Relaxed crystal structures

Ag2MgO2 (R-3m), relaxed in r2SCAN:
{"group": "R-3m", "cell": {"a": 3.039, "c": 24.116}, "sites": [["Ag", "6c", 0, 0, 0.444], ["Mg", "3a", 0, 0, 0], ["O", "6c", 0, 0, 0.2874]]}

Ag2MgO2 (P41212), relaxed in r2SCAN:
{"group": "P4_12_12", "cell": {"a": 6.003, "c": 7.912}, "sites": [["Mg", "4a", 0.2998, 0.2998, 0], ["O", "8b", 0.2407, 0.1241, 0.2056], ["Ag", "8b", 0.4935, 0.2435, 0.3762]]}

Ag2MgO2 (Ibam), relaxed in r2SCAN:
{"group": "Ibam", "cell": {"a": 5.715, "b": 10.704, "c": 5.707}, "sites": [["Mg", "4a", 0, 0, 0.25], ["O", "8j", 0.1306, 0.106, 0], ["Ag", "8j", 0.8962, 0.2614, 0]]}

Ag2MgO2 (P-1), relaxed in r2SCAN:
{"group": "P-1", "cell": {"a": 4.208, "b": 4.201, "c": 63.711, "alpha": 94.32, "beta": 90.2, "gamma": 90.03}, "sites": [["Ag", "1a", 0, 0, 0], ["Ag", "1e", 0.5, 0.5, 0], ["O", "2i", 0.3146, -0.1625, 0.0222], ["O", "2i", 0.8516, 0.3701, 0.068], ["O", "2i", 0.4775, 0.0398, 0.1125], ["O", "2i", 1.0477, 0.5377, 0.158], ["O", "2i", 0.6645, 0.1946, 0.2027], ["O", "2i", 1.2696, 0.6533, 0.2478], ["O", "2i", 0.844, 0.2734, 0.2932], ["O", "2i", 0.7445, 0.8016, 0.3478], ["Ag", "2i", 0.5829, 0.1041, 0.0451], ["Ag", "2i", 0.083, 0.6042, 0.0451], ["Ag", "2i", 0.1639, 0.2063, 0.0903], ["Ag", "2i", 0.6637, 0.7062, 0.0901], ["Ag", "2i", 0.7622, 0.2895, 0.1352], ["Ag", "2i", 0.2623, 0.7896, 0.1353], ["Ag", "2i", -0.1442, -0.1323, 0.1802], ["Ag", "2i", 0.3563, 0.3676, 0.1804], ["Ag", "2i", 0.469, -0.0732, 0.2255], ["Ag", "2i", -0.0309, 0.4265, 0.225], ["Ag", "2i", 0.0592, -0.0462, 0.2713], ["Ag", "2i", 0.5771, 0.4346, 0.2682], ["Ag", "2i", 0.7506, 0.028, 0.3201], ["Ag", "2i", 0.2586, 0.5755, 0.3063], ["Ag", "2i", 0.2463, 0.8081, 0.3463], ["O", "2i", 0.2439, -0.133, 0.3834], ["O", "2i", 0.7439, 0.3678, 0.3845], ["Mg", "2i", 0.7441, -0.1344, 0.3822], ["Mg", "2i", 0.244, 0.3686, 0.3854], ["Mg", "2i", 0.2457, -0.0944, 0.4174], ["Mg", "2i", 0.7457, 0.4054, 0.4171], ["O", "2i", 0.7457, -0.0946, 0.4171], ["O", "2i", 0.2457, 0.4056, 0.4174], ["O", "2i", 0.2474, -0.0567, 0.4504], ["O", "2i", 0.7474, 0.4433, 0.4504], ["Mg", "2i", 0.7474, -0.0568, 0.4503], ["Mg", "2i", 0.2474, 0.4434, 0.4505], ["Mg", "2i", 0.2492, -0.0189, 0.4835], ["Mg", "2i", 0.7491, 0.4811, 0.4834], ["O", "2i", 0.7491, -0.0189, 0.4834], ["O", "2i", 0.2491, 0.4811, 0.4835]]}

Ag2MgO2 (P-1), relaxed in r2SCAN:
{"group": "P-1", "cell": {"a": 4.176, "b": 4.276, "c": 63.108, "alpha": 86.62, "beta": 87.49, "gamma": 89.91}, "sites": [["Ag", "1a", 0, 0, 0], ["Ag", "1e", 0.5, 0.5, 0], ["O", "2i", 0.2588, 0.2141, 0.0229], ["O", "2i", 0.8524, 0.7888, 0.0676], ["O", "2i", 0.3633, 0.2236, 0.1133], ["O", "2i", 0.9597, 0.802, 0.158], ["O", "2i", 0.4599, 0.2472, 0.2038], ["O", "2i", 1.0524, 0.8235, 0.2485], ["O", "2i", 0.5297, 0.2882, 0.2943], ["O", "2i", 1.0881, 0.8238, 0.3403], ["Ag", "2i", 0.5558, 0.0012, 0.0452], ["Ag", "2i", 0.0558, 0.5011, 0.0452], ["Ag", "2i", 0.108, 0.0061, 0.0904], ["Ag", "2i", 0.6079, 0.506, 0.0904], ["Ag", "2i", 0.6617, 0.0124, 0.1356], ["Ag", "2i", 0.1617, 0.5123, 0.1357], ["Ag", "2i", 0.21, 0.0244, 0.1809], ["Ag", "2i", 0.7101, 0.5245, 0.1809], ["Ag", "2i", 0.7574, 0.035, 0.226], ["Ag", "2i", 0.2574, 0.5349, 0.2262], ["Ag", "2i", 0.2914, 0.0562, 0.2713], ["Ag", "2i", 0.7913, 0.5558, 0.2714], ["Ag", "2i", 0.8195, 0.0528, 0.3163], ["Ag", "2i", 0.2973, 0.5713, 0.3159], ["Ag", "2i", 0.6006, 0.615, 0.3556], ["Mg", "2i", 0.0935, 0.1073, 0.3634], ["O", "2i", 0.5866, 0.1233, 0.366], ["O", "2i", 0.0674, 0.087, 0.3978], ["O", "2i", 0.5654, 0.5869, 0.4011], ["Mg", "2i", 0.5674, 0.0896, 0.3981], ["Mg", "2i", 0.0653, 0.5846, 0.4014], ["Mg", "2i", 0.044, 0.0574, 0.4334], ["Mg", "2i", 0.544, 0.558, 0.4334], ["O", "2i", 0.5441, 0.0582, 0.4332], ["O", "2i", 0.0439, 0.5573, 0.4335], ["O", "2i", 0.022, 0.0288, 0.4666], ["O", "2i", 0.522, 0.5289, 0.4667], ["Mg", "2i", 0.5221, 0.029, 0.4666], ["Mg", "2i", 0.022, 0.5287, 0.4668], ["Mg", "1b", 0, 0, 0.5], ["Mg", "1h", 0.5, 0.5, 0.5], ["O", "1f", 0.5, 0, 0.5], ["O", "1g", 0, 0.5, 0.5]]}

Ag2MgO2 (P-3m1), relaxed in r2SCAN:
{"group": "P-3m1", "cell": {"a": 6.054, "c": 35.44}, "sites": [["Ag", "2d", "1/3", "2/3", 0.045], ["Ag", "6i", 0.8333, 0.1667, 0.0459], ["Ag", "2c", 0, 0, 0.1368], ["Ag", "6i", 0.5001, 0.4999, 0.1358], ["Ag", "2d", "2/3", "1/3", 0.2266], ["Ag", "6i", 0.1654, 0.8346, 0.2281], ["Ag", "2d", "1/3", "2/3", 0.3184], ["Ag", "6i", 0.8367, 0.1633, 0.3198], ["O", "2d", "2/3", "1/3", 0.0144], ["O", "2d", "1/3", "2/3", 0.1044], ["O", "2c", 0, 0, 0.0774], ["O", "2c", 0, 0, 0.1961], ["O", "2d", "2/3", "1/3", 0.1672], ["O", "2d", "2/3", "1/3", 0.2854], ["O", "2d", "1/3", "2/3", 0.2583], ["O", "6i", 0.1669, 0.8331, 0.368], ["Mg", "2c", 0, 0, 0.3952], ["Mg", "6i", 0.4882, 0.5118, 0.3985], ["O", "2d", "1/3", "2/3", 0.4339], ["O", "6i", 0.8292, 0.1708, 0.4313], ["Mg", "2d", "2/3", "1/3", 0.4654], ["Mg", "6i", 0.1665, 0.8335, 0.4661], ["O", "1b", 0, 0, 0.5], ["O", "3f", 0.5, 0, 0.5]]}

Ag2MgO2 (P21212), relaxed in r2SCAN:
{"group": "P2_12_12", "cell": {"a": 5.932, "b": 9.669, "c": 9.94}, "sites": [["Mg", "4c", -0.049, 0.8248, 0.0625], ["Mg", "4c", 0.551, 0.8014, 0.5961], ["O", "2a", 0, 0, -0.0346], ["O", "2b", 0.5, 0, 0.6514], ["O", "4c", 0.0197, 0.8237, 0.2522], ["O", "4c", 0.6191, 0.7982, 0.0575], ["O", "4c", 0.8797, 0.7918, 0.549], ["Ag", "4c", 0.2514, -0.0064, 0.8101], ["Ag", "4c", 0.2499, 0.0037, 0.3052], ["Ag", "2b", 0.5, 0, 0.0601], ["Ag", "2a", 0, 0, 0.5536], ["Ag", "4c", 0.5033, 0.7568, 0.2567]]}

Ag2MgO2 (I-42d), relaxed in r2SCAN:
{"group": "I-42d", "cell": {"a": 5.875, "c": 7.799}, "sites": [["Mg", "4a", 0, 0, 0], ["O", "8d", 0.1502, 0.25, 0.125], ["Ag", "8d", 0.5353, 0.25, 0.125]]}

Ag2MgO2 (P41212), relaxed in r2SCAN+rVV10:
{"group": "P4_12_12", "cell": {"a": 5.962, "c": 7.911}, "sites": [["Mg", "4a", 0.2986, 0.2986, 0], ["O", "8b", 0.2405, 0.1235, 0.2052], ["Ag", "8b", 0.4935, 0.2439, 0.3758]]}

Ag2MgO2 (P-1), relaxed in r2SCAN+rVV10:
{"group": "P-1", "cell": {"a": 4.191, "b": 4.172, "c": 63.042, "alpha": 95.43, "beta": 87.73, "gamma": 90.02}, "sites": [["Ag", "1a", 0, 0, 0], ["Ag", "1e", 0.5, 0.5, 0], ["O", "2i", 0.3252, -0.1339, 0.022], ["O", "2i", 0.9088, 0.3367, 0.0676], ["O", "2i", 0.5534, 0.0624, 0.1117], ["O", "2i", 0.1569, 0.5109, 0.157], ["O", "2i", 0.7847, 0.2179, 0.2016], ["O", "2i", 0.4085, 0.6398, 0.2462], ["O", "2i", 0.9493, 0.2676, 0.2925], ["O", "2i", 0.8441, 0.7549, 0.346], ["Ag", "2i", 0.617, 0.1016, 0.0448], ["Ag", "2i", 0.1171, 0.6017, 0.0448], ["Ag", "2i", 0.2323, 0.1999, 0.0896], ["Ag", "2i", 0.7316, 0.7004, 0.0896], ["Ag", "2i", 0.8554, 0.2877, 0.1343], ["Ag", "2i", 0.3554, 0.7879, 0.1344], ["Ag", "2i", -0.0272, -0.1351, 0.1793], ["Ag", "2i", 0.4743, 0.3635, 0.179], ["Ag", "2i", 0.6006, -0.0655, 0.2244], ["Ag", "2i", 0.1025, 0.4348, 0.2233], ["Ag", "2i", 0.1866, -0.0612, 0.2707], ["Ag", "2i", 0.7176, 0.4071, 0.2654], ["Ag", "2i", 0.866, 0.0051, 0.3191], ["Ag", "2i", 0.3895, 0.546, 0.304], ["Ag", "2i", 0.3461, 0.7678, 0.3446], ["O", "2i", 0.3203, -0.1684, 0.382], ["O", "2i", 0.8198, 0.3325, 0.3829], ["Mg", "2i", 0.8214, -0.1704, 0.3806], ["Mg", "2i", 0.3192, 0.3337, 0.3838], ["Mg", "2i", 0.2999, -0.1195, 0.4163], ["Mg", "2i", 0.8001, 0.3801, 0.416], ["O", "2i", 0.8, -0.1198, 0.4161], ["O", "2i", 0.2999, 0.3805, 0.4163], ["O", "2i", 0.28, -0.0718, 0.4497], ["O", "2i", 0.78, 0.4283, 0.4497], ["Mg", "2i", 0.78, -0.0719, 0.4496], ["Mg", "2i", 0.2799, 0.4283, 0.4498], ["Mg", "2i", 0.26, -0.0239, 0.4833], ["Mg", "2i", 0.76, 0.4761, 0.4832], ["O", "2i", 0.76, -0.0239, 0.4832], ["O", "2i", 0.26, 0.4761, 0.4832]]}

Ag2MgO2 (P-3m1), relaxed in r2SCAN:
{"group": "P-3m1", "cell": {"a": 3.039, "c": 121.02}, "sites": [["O", "1a", 0, 0, 0], ["O", "2c", 0, 0, 0.0426], ["O", "2c", 0, 0, 0.0852], ["O", "2c", 0, 0, 0.1278], ["O", "2c", 0, 0, 0.1704], ["O", "2c", 0, 0, 0.213], ["O", "2c", 0, 0, 0.2556], ["O", "2c", 0, 0, 0.298], ["Ag", "2d", "1/3", "2/3", 0.0123], ["Ag", "2d", "1/3", "2/3", 0.055], ["Ag", "2d", "1/3", "2/3", 0.0975], ["Ag", "2d", "1/3", "2/3", 0.1401], ["Ag", "2d", "1/3", "2/3", 0.1827], ["Ag", "2d", "1/3", "2/3", 0.2253], ["Ag", "2d", "1/3", "2/3", 0.2679], ["Ag", "2d", "1/3", "2/3", 0.3105], ["Ag", "2d", "2/3", "1/3", 0.0303], ["Ag", "2d", "2/3", "1/3", 0.0729], ["Ag", "2d", "2/3", "1/3", 0.1154], ["Ag", "2d", "2/3", "1/3", 0.158], ["Ag", "2d", "2/3", "1/3", 0.2006], ["Ag", "2d", "2/3", "1/3", 0.2432], ["Ag", "2d", "2/3", "1/3", 0.2858], ["Ag", "2d", "2/3", "1/3", 0.3286], ["O", "2d", "1/3", "2/3", 0.3416], ["Mg", "2c", 0, 0, 0.3505], ["O", "2d", "2/3", "1/3", 0.3607], ["Mg", "2d", "1/3", "2/3", 0.3706], ["O", "2c", 0, 0, 0.3805], ["Mg", "2d", "2/3", "1/3", 0.3905], ["O", "2d", "1/3", "2/3", 0.4005], ["Mg", "2c", 0, 0, 0.4104], ["O", "2d", "2/3", "1/3", 0.4204], ["Mg", "2d", "1/3", "2/3", 0.4303], ["O", "2c", 0, 0, 0.4403], ["Mg", "2d", "2/3", "1/3", 0.4502], ["O", "2d", "1/3", "2/3", 0.4602], ["Mg", "2c", 0, 0, 0.4701], ["O", "2d", "2/3", "1/3", 0.4801], ["Mg", "2d", "1/3", "2/3", 0.49], ["O", "1b", 0, 0, 0.5]]}

Ag2MgO2 (P21/c), relaxed in r2SCAN:
{"group": "P2_1/c", "cell": {"a": 41.447, "b": 4.236, "c": 6.062, "beta": 90.59}, "sites": [["Ag", "4e", 0.0139, 0.2528, 0.1259], ["Ag", "4e", 0.0617, 0.7526, 0.1352], ["Ag", "4e", 0.1048, 0.253, 0.8954], ["Ag", "4e", 0.1521, 0.745, 0.6662], ["Ag", "4e", 0.1994, 0.2475, 0.8736], ["Ag", "4e", 0.2464, 0.7437, 0.5766], ["Ag", "4e", 0.2928, 0.2545, 0.4434], ["Ag", "4e", 0.3324, 0.7458, 0.6221], ["Mg", "4e", 0.375, 0.2498, 0.8661], ["Mg", "4e", 0.4106, 0.7498, 0.1186], ["Mg", "4e", 0.4464, 0.25, 0.3712], ["Mg", "4e", 0.4822, 0.75, 0.1237], ["O", "4e", 0.0571, 0.0971, 0.8827], ["O", "4e", 0.1523, 0.0827, 0.42], ["O", "4e", 0.2465, 0.0896, 0.8205], ["O", "4e", 0.3392, 0.2448, 0.6108], ["O", "4e", 0.3769, 0.7499, 0.8662], ["O", "4e", 0.4105, 0.2498, 0.1187], ["O", "4e", 0.4466, 0.75, 0.3712], ["O", "4e", 0.4821, 0.25, 0.1237]]}

Ag2MgO2 (Aem2), relaxed in r2SCAN:
{"group": "Aem2", "cell": {"a": 59.759, "b": 6.03, "c": 6.063}, "sites": [["Mg", "4c", 0, 0.25, 0.4994], ["O", "4a", 0, 0, 0.2494], ["Mg", "8d", 0.0348, 0, 0.2494], ["O", "4c", 0.0348, 0.25, 0.9994], ["O", "4c", 0.0349, 0.25, 0.4994], ["Mg", "4c", 0.0698, 0.25, 0.4994], ["Mg", "4c", 0.0695, 0.25, 0.9994], ["O", "8d", 0.0697, 0, 0.2494], ["Mg", "8d", 0.1047, 0, 0.2495], ["O", "4c", 0.1035, 0.25, 0.9994], ["O", "4c", 0.1057, 0.25, 0.4994], ["Ag", "4c", 0.1449, 0.25, 0.0003], ["Mg", "4c", 0.1409, 0.25, 0.4992], ["O", "8d", 0.1406, -0.0001, 0.2496], ["O", "4c", 0.1771, 0.25, 0.493], ["Ag", "8d", 0.1835, 0.0101, 0.7552], ["Ag", "4c", 0.2156, 0.25, 0.0085], ["Ag", "4c", 0.2226, 0.25, 0.5733], ["O", "4c", 0.2406, 0.25, 0.2642], ["Ag", "8d", 0.2641, -0.001, 0.7313], ["O", "4c", 0.2876, 0.25, 0.6968], ["Ag", "4c", 0.3106, 0.25, 0.4413], ["Ag", "4c", 0.3121, 0.25, 0.9399], ["O", "4c", 0.3349, 0.25, 0.197], ["Ag", "8d", 0.3585, -0.0001, 0.736], ["O", "4c", 0.3819, 0.25, 0.7753], ["Ag", "4c", 0.4063, 0.25, 0.5316], ["Ag", "4c", 0.4049, 0.25, 0.0315], ["O", "4c", 0.4293, 0.25, 0.2754], ["Ag", "8d", 0.4528, 0, 0.7378], ["O", "4c", 0.4763, 0.25, 0.7001], ["Ag", "4c", 0.4993, 0.25, 0.4438]]}
